Relaxed point defects in Fe2Mn3SiGe2 (Cmcm)

Each is one defect in a periodic cell, named by the atoms that it adds and removes. Nearby atoms may have rearranged, and its site needn't be the most stable one. Unless it was free, the lattice is the bulk crystal's, which may come from another functional.

One interstitial H atom (Fe12Ge12HMn18Si6, net moment 82.5 μB), relaxed in r2SCAN with the lattice free:
49
Lattice="0 7.0433 -4.8132 6.1753 -17.6077 4.8141 0 -35.2153 9.6281" pbc="T T T"
Ge 3.716 -4.876 -1.211
Fe 1.982 -3.509 -0.009
Si 6.165 -13.392 1.194
Ge 2.447 -12.702 1.19
Mn 4.734 -11.447 1.196
Ge 3.72 -9.186 1.196
Mn 1.427 -7.931 1.191
Fe 1.981 -17.593 2.398
Fe 4.174 -14.073 2.398
Fe 1.981 -10.554 2.397
Ge 2.439 -22.484 3.603
Si 6.165 -21.786 3.609
Mn 1.427 -20.216 3.605
Mn 6.165 -19.304 3.6
Ge 3.72 -18.961 3.6
Mn 4.734 -16.7 3.6
Ge 2.447 -15.444 3.606
Mn 1.421 -13.178 3.599
Fe 1.982 -24.638 4.805
Fe 4.173 -21.116 4.805
Fe 1.984 -17.595 4.804
Ge 3.708 -30.31 6.004
Mn 6.165 -29.971 6.013
Mn 1.421 -29.054 6.01
Si 6.165 -27.484 6.008
Ge 2.435 -26.793 6.01
Mn 4.727 -25.539 6.005
Ge 3.716 -23.271 6.007
Mn 6.165 -22.923 6.005
Mn 1.421 -22.012 6.01
Fe 4.174 -35.201 7.212
Fe 1.981 -31.681 7.212
H 6.165 -31.681 7.212
Fe 4.174 -28.162 7.212
Mn 6.165 -40.439 8.419
Mn 4.727 -37.823 8.419
Ge 2.435 -36.569 8.414
Si 6.165 -35.878 8.416
Mn 1.421 -34.308 8.414
Mn 6.165 -33.391 8.411
Ge 3.708 -33.052 8.42
Mn 4.734 -30.785 8.413
Fe 4.173 -42.246 9.619
Fe 4.171 -35.203 9.618
Mn 6.165 -44.058 10.824
Si 6.165 -41.576 10.814
Ge 2.439 -40.878 10.821
Mn 4.734 -39.62 10.824
Si 6.165 -49.97 13.23
